Relaxed point defects in CdGa4As4Se (R3m)

Each is one defect in a periodic cell, named by the atoms that it adds and removes. Nearby atoms may have rearranged, and its site needn't be the most stable one. Unless it was free, the lattice is the bulk crystal's, which may come from another functional.

Cd in place of one As atom (As27Cd8Ga28Se7, charge -2, atomic moments summing to 0.6 μB), relaxed in r2SCAN+rVV10:
70
Lattice="-8.0503 -6.9718 0 2.0126 -10.4577 0 0 -2.3239 16.7557" pbc="T T T"
Cd -4.024 -13.862 0.024
Cd -6.03 -10.465 0.016
Cd -1.972 -10.424 0.001
Cd -4.063 -6.991 0.03
Cd -0.003 -6.956 0.001
Cd -2.003 -3.519 0.017
As -6.048 -17.471 2.528
As -4.055 -13.933 2.584
As -6.043 -10.469 2.587
As -2.002 -10.448 2.567
As -4.043 -6.983 2.597
As -0.018 -6.968 2.572
As -2.05 -3.491 2.576
Ga -6.05 -15.161 3.32
Ga -3.998 -11.615 3.391
Ga 0.006 -11.631 3.382
Ga -6.042 -8.154 3.387
Ga -2.01 -8.142 3.391
Ga -4.051 -4.659 3.375
Ga -0.023 -4.643 3.375
As -6.058 -15.171 5.741
As -4.055 -11.651 5.821
As 0.002 -11.64 5.837
As -6.045 -8.151 5.839
As -2.036 -8.144 5.844
As -4.056 -4.653 5.823
As -0.014 -4.668 5.802
Ga -4.044 -16.284 6.642
Ga -6.066 -12.895 6.623
Ga -2.017 -12.789 6.633
Ga 0 -9.313 6.629
Ga -2.023 -5.808 6.627
Ga -4.031 -9.344 6.655
Ga 0.016 -2.363 6.656
As -4.031 -16.248 9.098
Cd -6.019 -12.772 9.099
As -1.918 -12.81 9.085
As -4.028 -9.309 9.114
As -0.05 -9.248 9.084
As -2.117 -5.777 9.081
As 0.067 -2.26 9.117
Ga -6.066 -17.362 9.833
Ga -2.006 -10.491 9.832
Ga -0.096 -6.896 9.813
Ga -1.919 -3.462 9.845
Ga -3.947 -13.892 9.858
Ga -4.072 -6.993 9.863
Ga -6.026 -10.453 9.992
As -6.03 -17.407 12.314
As -3.967 -13.953 12.344
As -2.009 -10.454 12.311
As -4.02 -6.959 12.341
As -0.029 -6.97 12.307
As -1.989 -3.48 12.322
As -6.022 -10.389 12.435
Ga -6.023 -15.077 13.06
Ga -1.974 -15.101 13.139
Ga -4.003 -11.632 13.104
Ga 0.022 -11.613 13.075
Ga -2.002 -8.141 13.117
Ga 0.032 -4.658 13.092
Ga -6.024 -8.089 13.172
Se -6.051 -15.092 15.503
Se -4.016 -11.625 15.543
Se 0.022 -11.594 15.504
Se -2.053 -8.163 15.55
Se -0.003 -4.684 15.523
Se -1.972 -15.089 15.568
Se -6.047 -8.067 15.597
Cd -0.007 -2.362 16.716

Cd in place of one Ga atom (As28Cd8Ga27Se7, charge -1), relaxed in r2SCAN+rVV10:
70
Lattice="-8.0503 -6.9718 0 2.0126 -10.4577 0 0 -2.3239 16.7557" pbc="T T T"
Cd -2.055 -10.493 0.005
Cd -6.042 -10.409 0.004
As -0.009 -6.981 2.545
As -2.007 -3.474 2.542
As -6.046 -17.424 2.565
As -4.035 -13.937 2.562
As -2.029 -10.461 2.573
As -6.044 -10.446 2.572
As -4.036 -6.962 2.558
Ga -2.02 -8.134 3.343
Ga 0.007 -4.667 3.336
Ga -4.006 -4.637 3.334
Ga -6.033 -15.109 3.363
Ga -4.029 -11.626 3.368
Ga 0.005 -11.619 3.364
Ga -6.036 -8.131 3.37
As -6.04 -15.108 5.813
As -4.034 -11.618 5.819
As 0.004 -11.606 5.814
As -6.056 -8.124 5.819
As -2.039 -8.124 5.786
As -0.004 -4.67 5.781
As -4.012 -4.627 5.778
Ga -3.986 -16.25 6.6
Ga -6.032 -12.794 6.609
Ga -1.997 -12.776 6.6
Ga -4.033 -9.294 6.605
Ga -0.021 -9.275 6.599
Ga -2.009 -5.814 6.6
Ga 0.001 -2.366 6.599
As -3.916 -16.204 9.018
As -0.103 -9.228 9.019
As -0.012 -2.445 9.019
As -6.014 -12.821 9.065
As -1.992 -12.738 9.056
As -4.076 -9.304 9.059
As -2.015 -5.813 9.058
Ga -3.959 -13.944 9.829
Ga -6.058 -10.509 9.826
Ga -2.032 -10.42 9.829
Ga -4.006 -6.979 9.828
Ga 0.001 -6.966 9.831
Ga -2.014 -3.507 9.825
Cd -6.032 -17.434 9.854
As -4.027 -13.944 12.303
As -6.044 -10.452 12.301
As -2.004 -10.457 12.302
As -4.034 -6.978 12.303
As 0.005 -6.975 12.304
As -2.018 -3.479 12.3
As -6.041 -17.426 12.453
Ga -6.025 -15.112 13.127
Ga -2.003 -15.114 13.075
Ga -4.014 -11.621 13.065
Ga 0.016 -11.627 13.127
Ga -6.037 -8.138 13.123
Ga -2.005 -8.139 13.076
Ga 0.006 -4.655 13.072
Se -2.023 -15.121 15.502
Se -4.026 -11.617 15.495
Se -6.013 -8.151 15.549
Se -2.001 -8.127 15.503
Se -0.005 -4.63 15.499
Se -6.037 -15.058 15.553
Se -0.044 -11.649 15.552
Cd -4.036 -16.273 16.744
Cd 2.009 -12.773 16.746
Cd -3.991 -9.31 16.747
Cd 0.009 -9.308 16.726
Cd -2.007 -5.803 16.726

Ga in place of one Se atom (As28Cd7Ga29Se6, charge +1), relaxed in r2SCAN+rVV10:
70
Lattice="-8.0503 -6.9718 0 2.0126 -10.4577 0 0 -2.3239 16.7557" pbc="T T T"
Cd -3.716 -13.622 0.241
Cd -0.068 -6.587 0.229
As -6.072 -17.438 2.516
As -6.065 -10.496 2.531
As -2.035 -10.445 2.519
As -4.078 -6.972 2.519
As -2.022 -3.499 2.531
As -4.03 -13.936 2.716
As -0.053 -6.975 2.716
Ga -0.022 -11.634 3.319
Ga -6.067 -8.159 3.305
Ga -6.059 -15.149 3.37
Ga -4.041 -11.585 3.4
Ga -2.081 -8.161 3.373
Ga -3.988 -4.678 3.37
Ga -0.005 -4.64 3.41
As -6.046 -15.131 5.822
As -4.024 -11.613 5.847
As -0.008 -11.624 5.777
As -6.058 -8.163 5.771
As -2.061 -8.137 5.825
As -4.016 -4.66 5.819
As -0.018 -4.669 5.834
Ga -4.006 -16.302 6.566
Ga -6.033 -12.803 6.597
Ga -1.992 -12.795 6.597
Ga -4.048 -9.305 6.636
Ga -0.027 -9.309 6.578
Ga -2.012 -5.83 6.631
Ga -0.006 -2.358 6.564
As -4.005 -16.301 9.015
As -0.022 -9.335 9.032
As 0.002 -2.396 8.999
As -6.039 -12.812 9.063
As -1.996 -12.819 9.059
As -4.038 -9.324 9.088
As -2.006 -5.85 9.092
Ga -6.024 -17.506 9.663
Ga -4.01 -13.984 9.812
Ga -6.034 -10.495 9.863
Ga -2.015 -10.507 9.855
Ga -4.015 -7.007 9.861
Ga 0.023 -7.03 9.86
Ga -1.987 -3.526 9.861
As -6.035 -17.531 12.065
As -4.032 -14.001 12.276
As -6.037 -10.497 12.339
As -2.035 -10.516 12.329
As -4.006 -6.993 12.328
As 0.038 -7.05 12.337
As -1.973 -3.533 12.345
Ga -5.98 -15.298 12.974
Ga 0.046 -11.633 13
Ga -6.051 -8.14 13.002
Ga -1.999 -15.121 13.063
Ga -4.036 -11.699 13.118
Ga -1.988 -8.191 13.086
Ga 0.039 -4.731 13.135
Ga -5.983 -16.025 15.269
Se -1.934 -14.8 15.5
Se 0.226 -11.245 15.452
Se -2.126 -8.156 15.533
Se -6.216 -7.741 15.458
Se -4.235 -11.739 15.562
Se 0.167 -4.79 15.568
Cd -6.063 -13.5 16.74
Cd -1.937 -12.379 16.704
Cd -8.023 -9.36 16.688
Cd -4.239 -9.321 16.687
Cd -2.028 -5.752 16.694

Ga in place of one Se atom (As28Cd7Ga29Se6, charge +3), relaxed in r2SCAN+rVV10:
70
Lattice="-8.0503 -6.9718 0 2.0126 -10.4577 0 0 -2.3239 16.7557" pbc="T T T"
Cd -2.004 -10.257 0.041
Cd -4.079 -6.989 0.019
Cd -2.097 -3.439 0.008
Cd 0.035 -0.184 0.02
Cd -6.017 -10.403 0.116
Cd -3.752 -13.807 0.153
Cd -0.317 -6.892 0.191
As -6.048 -17.459 2.57
As -6.047 -10.492 2.644
As -2.003 -10.443 2.586
As -4.058 -6.972 2.577
As -2.033 -3.491 2.568
As -4.048 -13.935 2.655
As -0.007 -6.975 2.678
Ga -6.036 -15.163 3.373
Ga -3.997 -11.607 3.399
Ga 0.003 -11.64 3.375
Ga -6.043 -8.146 3.383
Ga -2.048 -8.143 3.393
Ga -4.007 -4.667 3.378
Ga -0.028 -4.642 3.406
As -6.046 -15.111 5.815
As -4.023 -11.617 5.837
As -0.01 -11.614 5.819
As -6.048 -8.134 5.826
As -2.033 -8.124 5.831
As -4.029 -4.647 5.821
As -0.014 -4.643 5.84
Ga -4.018 -16.271 6.588
Ga -6.033 -12.79 6.586
Ga -2.002 -12.792 6.6
Ga -4.029 -9.3 6.601
Ga -0.006 -9.299 6.586
Ga -2.009 -5.816 6.609
Ga -0.003 -2.32 6.596
As -4.002 -16.266 9.042
As -6.04 -12.786 9.047
As -0.014 -9.299 9.046
As -2.003 -12.794 9.056
As -4.021 -9.302 9.055
As -2.017 -5.809 9.068
As 0.002 -2.339 9.056
Ga -6.021 -17.43 9.712
Ga -4.018 -13.951 9.802
Ga -6.019 -10.472 9.812
Ga -2.006 -10.481 9.814
Ga -4.008 -6.992 9.823
Ga 0.015 -6.987 9.805
Ga -1.999 -3.497 9.839
As -6.027 -17.505 12.233
As -3.995 -13.959 12.292
As -6.034 -10.5 12.282
As -2.025 -10.488 12.284
As -4.003 -6.987 12.293
As -0.024 -7 12.304
As -1.99 -3.528 12.309
Ga -6.02 -15.133 12.832
Ga -0.016 -11.666 13.003
Ga -5.98 -8.189 13.002
Ga -1.982 -15.139 13.054
Ga -4.022 -11.645 13.056
Ga -2.012 -8.193 13.057
Ga 0.037 -4.686 13.077
Ga -6.005 -16.589 15.083
Se -2.001 -14.895 15.482
Se -4.088 -11.629 15.495
Se 0.178 -11.464 15.471
Se -2.105 -8.098 15.487
Se -6.152 -7.989 15.464
Se 0.031 -4.804 15.502

Ga in place of one Se atom (As28Cd7Ga29Se6, charge -1), relaxed in r2SCAN+rVV10:
70
Lattice="-8.0503 -6.9718 0 2.0126 -10.4577 0 0 -2.3239 16.7557" pbc="T T T"
Cd -3.872 -13.842 0.023
Cd -6.486 -10.85 0.117
Cd 0.113 -6.353 0.051
As -6.021 -17.424 2.52
As -1.988 -10.454 2.509
As -4.019 -7.01 2.524
As -1.978 -3.52 2.537
As -3.968 -13.968 2.594
As -6.036 -10.459 2.629
As -0.015 -6.979 2.586
Ga -6.015 -15.108 3.33
Ga -3.986 -11.639 3.331
Ga 0.033 -11.637 3.299
Ga -3.974 -4.687 3.341
Ga -2.005 -8.162 3.366
Ga -6.024 -8.135 3.361
Ga 0.028 -4.681 3.422
As -6.041 -15.104 5.8
As -4.014 -11.614 5.801
As 0.01 -11.616 5.77
As -6.042 -8.128 5.816
As -2.026 -8.13 5.829
As -4.01 -4.661 5.802
As -0.012 -4.653 5.857
Ga -4.013 -16.267 6.593
Ga -6.02 -12.785 6.604
Ga -1.984 -12.787 6.57
Ga -4.023 -9.303 6.619
Ga 0.001 -9.306 6.597
Ga -2.013 -5.816 6.639
Ga 0.007 -2.327 6.599
As -4.028 -16.264 9.039
As -2.005 -12.772 9.025
As -0.004 -2.33 9.047
As -6.05 -12.789 9.063
As -4.042 -9.29 9.079
As -0.016 -9.303 9.062
As -2.036 -5.798 9.082
Ga -6.028 -17.447 9.824
Ga -3.999 -13.942 9.811
Ga -6.039 -10.473 9.868
Ga -2.023 -10.47 9.871
Ga -4.034 -6.968 9.876
Ga -0.022 -6.978 9.858
Ga -2.01 -3.468 9.868
As -4.046 -13.959 12.237
As -6.047 -17.415 12.255
As -0.011 -13.895 12.331
As -6.062 -10.46 12.329
As -2.056 -10.476 12.343
As -4.053 -6.951 12.332
As -0.049 -6.976 12.297
Ga -6.068 -15.096 13.076
Ga -2.017 -15.076 13.097
Ga -4.063 -11.687 13.111
Ga 0.023 -11.562 13.126
Ga -6.058 -8.13 13.106
Ga -2.046 -8.148 13.105
Ga -0.022 -4.661 13.096
Ga -5.711 -15.239 15.393
Se -1.833 -14.945 15.51
Se -4.273 -12.053 15.531
Se -2.2 -8.295 15.521
Se -5.942 -8.118 15.527
Se -0.049 -4.57 15.514
Se 0.115 -11.193 15.551
Cd -6.052 -19.633 16.677
Cd -1.892 -12.554 16.663
Cd -4.18 -9.681 16.698
Cd -2.021 -5.94 16.689

Ga in place of one Cd atom (As28Cd6Ga29Se7, charge +1), relaxed in r2SCAN+rVV10:
70
Lattice="-8.0503 -6.9718 0 2.0126 -10.4577 0 0 -2.3239 16.7557" pbc="T T T"
Cd -4.071 -13.926 -0.001
Cd -4.015 -6.968 0.004
Cd -0.009 -6.962 -0.001
Cd -2.025 -3.484 0.004
As -6.049 -17.424 2.364
As -4.027 -13.937 2.562
As -6.047 -10.467 2.558
As -2.038 -10.452 2.559
As -4.024 -6.961 2.565
As -0.023 -6.964 2.562
As -2.021 -3.493 2.566
Ga -6.039 -15.102 3.296
Ga -0.008 -11.621 3.295
Ga -6.03 -8.142 3.296
Ga -4.029 -11.627 3.369
Ga -2.012 -8.141 3.364
Ga -4.022 -4.652 3.366
Ga 0.002 -4.651 3.366
As -6.049 -15.124 5.769
As -4.032 -11.62 5.818
As 0.016 -11.6 5.769
As -6.062 -8.119 5.769
As -2.026 -8.129 5.816
As -4.031 -4.641 5.818
As -0.01 -4.649 5.818
Ga -4.025 -16.269 6.592
Ga -6.036 -12.801 6.585
Ga -1.989 -12.773 6.585
Ga -4.036 -9.294 6.591
Ga 0 -9.295 6.598
Ga -2.013 -5.816 6.614
Ga 0.006 -2.324 6.592
As -4.032 -16.268 9.055
As -6.045 -12.79 9.051
As -2.002 -12.775 9.052
As -4.03 -9.297 9.061
As 0.002 -9.288 9.066
As -2.027 -5.815 9.079
As -0.002 -2.318 9.056
Ga -4.013 -13.945 9.831
Ga -6.031 -10.47 9.833
Ga -2 -3.491 9.847
Ga -6.031 -17.434 9.854
Ga -1.994 -10.463 9.855
Ga -4.037 -6.987 9.866
Ga 0.006 -6.967 9.865
As -6.043 -17.423 12.325
As -4.023 -13.938 12.298
As -6.031 -10.467 12.309
As -1.995 -10.458 12.332
As -4.045 -6.984 12.343
As -0.002 -6.956 12.341
As -2.019 -3.49 12.321
Ga -6.023 -15.098 13.087
Ga -2.014 -15.116 13.09
Ga -4.001 -11.628 13.085
Ga 0.029 -11.642 13.1
Ga -6.057 -8.16 13.093
Ga -2.005 -8.139 13.09
Ga 0.012 -4.627 13.095
Se -6.066 -15.075 15.507
Se -2.037 -15.14 15.509
Se -3.988 -11.6 15.506
Se -2.018 -8.123 15.513
Se 0.093 -11.684 15.593
Se -6.149 -8.193 15.586
Se 0.004 -4.525 15.588
Ga -0.001 -2.323 16.628
Cd -5.993 -12.761 16.749
Cd -2.022 -12.827 16.752

Se in place of one As atom (As63Cd16Ga64Se17, charge +1), relaxed in r2SCAN+rVV10:
160
Lattice="-16.1006 0 0 -8.0503 -13.9435 0 -8.0503 4.6478 16.7557" pbc="T T T"
As -22.13 -10.458 2.54
As -10.084 -10.456 2.539
As -20.13 -6.971 2.548
As -12.082 -6.973 2.549
As -8.053 -6.97 2.549
As -18.106 -3.498 2.54
As -14.101 -3.505 2.539
As -10.067 -3.485 2.549
As -6.041 -3.486 2.549
As -12.071 0.017 2.54
As -8.056 0.002 2.549
As -4.036 0.013 2.54
As -18.113 -10.455 2.55
As -14.097 -10.456 2.551
As -16.107 -6.98 2.55
Se -16.098 0 2.551
Ga -16.106 -11.62 3.349
Ga -22.144 -8.124 3.347
Ga -14.092 -8.133 3.35
Ga -10.064 -8.122 3.347
Ga -12.069 -4.651 3.35
Ga -20.137 -4.649 3.347
Ga -8.055 -4.646 3.345
Ga -10.061 -1.167 3.348
Ga -6.05 -1.168 3.348
Ga -20.118 -11.608 3.358
Ga -12.092 -11.614 3.356
Ga -24.159 -11.515 3.379
Ga -18.122 -8.132 3.351
Ga -16.105 -4.666 3.359
Ga -18.207 -1.214 3.383
Ga -13.992 -1.223 3.381
As -24.151 -11.633 5.815
As -20.121 -11.619 5.807
As -16.101 -11.621 5.804
As -12.081 -11.616 5.806
As -22.139 -8.134 5.8
As -18.114 -8.133 5.805
As -14.086 -8.133 5.804
As -10.062 -8.134 5.799
As -16.097 -4.653 5.808
As -20.125 -4.647 5.8
As -12.072 -4.648 5.801
As -8.049 -4.648 5.799
As -18.1 -1.155 5.818
As -14.096 -1.158 5.815
As -10.063 -1.165 5.801
As -6.036 -1.163 5.8
Ga -24.151 -9.29 6.59
Ga -20.126 -9.293 6.594
Ga -16.099 -9.296 6.59
Ga -12.074 -9.291 6.595
Ga -22.138 -5.809 6.592
Ga -18.114 -5.81 6.595
Ga -14.08 -5.811 6.597
Ga -10.059 -5.81 6.593
Ga -20.13 -2.327 6.591
Ga -16.097 -2.339 6.607
Ga -12.068 -2.328 6.595
Ga -8.048 -2.326 6.591
Ga -18.128 1.172 6.607
Ga -14.074 1.167 6.605
Ga -10.058 1.157 6.596
Ga -6.041 1.159 6.594
As -24.151 -9.294 9.044
As -20.125 -9.292 9.049
As -16.102 -9.293 9.045
As -12.079 -9.293 9.05
As -22.138 -5.808 9.048
As -18.114 -5.81 9.05
As -10.065 -5.809 9.048
As -20.126 -2.321 9.045
As -12.076 -2.322 9.047
As -8.051 -2.32 9.047
As -10.062 1.165 9.05
As -6.041 1.165 9.049
As -14.089 -5.811 9.05
As -16.101 -2.324 9.057
As -18.114 1.165 9.056
As -14.087 1.165 9.055
Ga -26.165 -10.451 9.843
Ga -22.138 -10.451 9.843
Ga -18.114 -10.453 9.843
Ga -14.092 -10.454 9.843
Ga -24.152 -6.968 9.84
Ga -20.127 -6.969 9.846
Ga -16.103 -6.971 9.843
Ga -12.077 -6.97 9.847
Ga -22.141 -3.483 9.84
Ga -18.117 -3.486 9.843
Ga -14.086 -3.487 9.844
Ga -10.063 -3.484 9.84
Ga -20.131 0.002 9.842
Ga -16.1 0.002 9.845
Ga -12.072 0.002 9.843
Ga -8.052 0.003 9.846
As -26.161 -10.456 12.299
As -22.138 -10.456 12.299
As -18.111 -10.457 12.305
As -14.087 -10.457 12.305
As -24.149 -6.97 12.297
As -20.125 -6.97 12.306
As -16.099 -6.971 12.304
As -12.073 -6.97 12.306
As -22.138 -3.485 12.297
As -18.113 -3.484 12.299
As -14.087 -3.484 12.299
As -10.062 -3.485 12.298
As -20.124 0 12.299
As -16.099 0.001 12.301
As -12.075 0 12.299
As -8.049 -0.001 12.306
Ga -26.16 -8.132 13.075
Ga -22.14 -8.132 13.075
Ga -18.111 -8.133 13.073
Ga -14.087 -8.133 13.073
Ga -24.151 -4.646 13.074
Ga -20.126 -4.644 13.075
Ga -16.1 -4.643 13.072
Ga -12.075 -4.643 13.076
Ga -22.136 -1.162 13.075
Ga -18.112 -1.16 13.076
Ga -14.088 -1.16 13.076
Ga -10.065 -1.162 13.076
Ga -20.122 2.324 13.072
Ga -16.1 2.326 13.076
Ga -12.077 2.324 13.073
Ga -8.049 2.326 13.074
Se -30.166 -8.119 15.509
Se -26.157 -8.126 15.493
Se -22.145 -8.126 15.493
Se -18.135 -8.12 15.509
Se -28.168 -4.644 15.493
Se -24.151 -4.646 15.492
Se -20.135 -4.643 15.493
Se -16.101 -4.639 15.491
Se -26.161 -1.168 15.493
Se -22.139 -1.168 15.493
Se -18.114 -1.161 15.492
Se -14.086 -1.162 15.493
Se -24.149 2.302 15.51
Se -20.118 2.323 15.49
Se -16.099 2.326 15.492
Se -12.081 2.321 15.491
Cd -16.101 -9.294 16.632
Cd -24.152 -9.298 16.728
Cd -26.16 -5.807 16.73
Cd -22.145 -5.807 16.731
Cd -18.117 -5.784 16.718
Cd -14.088 -5.784 16.719
Cd -24.152 -2.329 16.73
Cd -20.124 -2.322 16.728
Cd -16.101 -2.317 16.728
Cd -12.078 -2.322 16.728
Cd -22.116 1.149 16.717
Cd -10.084 1.149 16.719
Cd -18.106 1.158 16.728
Cd -14.095 1.157 16.728
Cd -20.103 4.638 16.719
Cd -12.101 4.636 16.719

As in place of one Ga atom (As65Cd16Ga63Se16, charge +2), relaxed in r2SCAN+rVV10:
160
Lattice="-16.1006 0 0 -8.0503 -13.9435 0 -8.0503 4.6478 16.7557" pbc="T T T"
As -22.153 -10.459 2.559
As -18.111 -10.455 2.559
As -14.092 -10.457 2.559
As -10.059 -10.461 2.562
As -20.102 -6.988 2.556
As -16.098 -6.978 2.56
As -12.094 -6.985 2.557
As -8.046 -7 2.571
As -18.128 -3.483 2.56
As -14.087 -3.484 2.563
As -10.089 -3.466 2.572
As -6.025 -3.479 2.571
As -16.109 -0.005 2.564
As -12.087 -0.009 2.558
As -8.055 0.027 2.557
As -4.033 -0.016 2.56
Ga -24.156 -11.629 3.372
Ga -20.113 -11.61 3.364
Ga -16.1 -11.596 3.372
Ga -12.091 -11.619 3.363
Ga -22.068 -8.151 3.402
Ga -10.125 -8.152 3.401
Ga -18.091 -8.145 3.374
Ga -14.103 -8.147 3.373
Ga -20.085 -4.702 3.4
Ga -16.106 -4.664 3.361
Ga -12.121 -4.698 3.402
As -8.058 -4.651 3.37
Ga -18.118 -1.164 3.369
Ga -14.099 -1.165 3.369
Ga -10.048 -1.092 3.401
Ga -6.066 -1.103 3.401
As -24.152 -11.628 5.821
As -20.13 -11.617 5.816
As -16.105 -11.612 5.823
As -12.077 -11.621 5.816
As -22.133 -8.155 5.836
As -10.064 -8.154 5.837
As -18.107 -8.136 5.825
As -14.092 -8.133 5.824
As -20.109 -4.641 5.835
As -16.105 -4.645 5.814
As -12.096 -4.639 5.837
As -8.051 -4.649 5.843
As -18.111 -1.159 5.82
As -14.098 -1.157 5.819
As -10.084 -1.146 5.837
As -6.026 -1.15 5.836
Ga -24.148 -9.316 6.627
Ga -20.106 -9.304 6.624
Ga -16.098 -9.295 6.626
Ga -12.093 -9.305 6.621
Ga -22.08 -5.844 6.609
Ga -18.096 -5.819 6.622
Ga -14.109 -5.816 6.621
Ga -10.12 -5.842 6.61
Ga -20.111 -2.315 6.626
Ga -16.103 -2.326 6.617
Ga -12.097 -2.312 6.627
Ga -8.055 -2.26 6.607
Ga -18.117 1.162 6.617
Ga -14.086 1.163 6.618
Ga -10.067 1.186 6.622
Ga -6.042 1.183 6.621
As -24.149 -9.303 9.074
As -20.12 -9.299 9.072
As -16.098 -9.296 9.079
As -12.077 -9.299 9.069
As -22.148 -5.802 9.059
As -18.109 -5.811 9.07
As -14.094 -5.81 9.069
As -10.055 -5.803 9.06
As -20.12 -2.319 9.073
As -16.103 -2.322 9.068
As -12.086 -2.319 9.074
As -8.053 -2.334 9.057
As -18.114 1.163 9.067
As -14.09 1.162 9.068
As -10.066 1.168 9.07
As -6.037 1.167 9.069
Ga -12.079 -6.973 9.849
Ga -8.052 0.005 9.85
Ga -26.167 -10.461 9.863
Ga -22.131 -10.462 9.863
Ga -18.109 -10.457 9.873
Ga -14.087 -10.457 9.872
Ga -24.151 -6.98 9.856
Ga -20.123 -6.973 9.851
Ga -16.1 -6.973 9.871
Ga -22.131 -3.478 9.856
Ga -18.108 -3.488 9.863
Ga -14.097 -3.488 9.862
Ga -10.073 -3.48 9.856
Ga -20.125 0.008 9.863
Ga -16.103 0.001 9.86
Ga -12.077 0.007 9.862
As -26.164 -10.455 12.319
As -22.136 -10.456 12.319
As -18.115 -10.458 12.328
As -14.085 -10.458 12.328
As -24.152 -6.968 12.31
As -20.13 -6.968 12.307
As -16.101 -6.968 12.327
As -12.073 -6.968 12.306
As -22.14 -3.485 12.31
As -18.113 -3.486 12.319
As -14.089 -3.486 12.318
As -10.062 -3.485 12.31
As -20.127 0.002 12.32
As -16.101 0.002 12.321
As -12.075 0.002 12.319
As -8.051 -0.003 12.306
Ga -26.163 -8.13 13.084
Ga -22.14 -8.13 13.084
Ga -18.117 -8.131 13.088
Ga -14.085 -8.13 13.088
Ga -24.151 -4.646 13.085
Ga -20.128 -4.647 13.084
Ga -16.1 -4.643 13.097
Ga -12.074 -4.647 13.085
Ga -22.14 -1.162 13.085
Ga -18.114 -1.162 13.081
Ga -14.087 -1.162 13.08
Ga -10.061 -1.162 13.085
Ga -20.121 2.323 13.098
Ga -16.1 2.328 13.081
Ga -12.078 2.322 13.098
Ga -8.05 2.322 13.088
Se -30.194 -8.131 15.508
Se -26.172 -8.126 15.503
Se -22.137 -8.128 15.503
Se -18.117 -8.134 15.508
Se -28.174 -4.653 15.504
Se -20.128 -4.656 15.504
Se -24.151 -4.646 15.501
Se -16.103 -4.637 15.527
Se -26.153 -1.158 15.504
Se -22.144 -1.159 15.504
Se -18.137 -1.174 15.512
Se -14.064 -1.176 15.51
Se -24.152 2.327 15.508
Se -20.122 2.322 15.528
Se -12.085 2.319 15.528
Se -16.104 2.35 15.511
Cd -28.182 -9.287 16.735
Cd -24.157 -9.264 16.734
Cd -20.132 -9.29 16.736
Cd -16.105 -9.295 16.741
Cd -26.159 -5.806 16.739
Cd -22.147 -5.808 16.738
Cd -18.121 -5.816 16.739
Cd -14.084 -5.811 16.735
Cd -28.145 -2.339 16.733
Cd -24.15 -2.331 16.74
Cd -20.155 -2.343 16.734
Cd -16.101 -2.293 16.703
Cd -18.093 1.147 16.704
Cd -14.119 1.145 16.702
Cd -22.148 1.157 16.739
Cd -10.058 1.159 16.738
